Relaxed crystal structures

Cs4SnTe4 (P-43m), relaxed in r2SCAN+rVV10:
{"group": "P-43m", "cell": {"a": 7.614}, "sites": [["Sn", "1a", 0, 0, 0], ["Te", "4e", 0.2096, 0.2096, 0.2096], ["Cs", "4e", 0.7137, 0.7137, 0.7137]]}
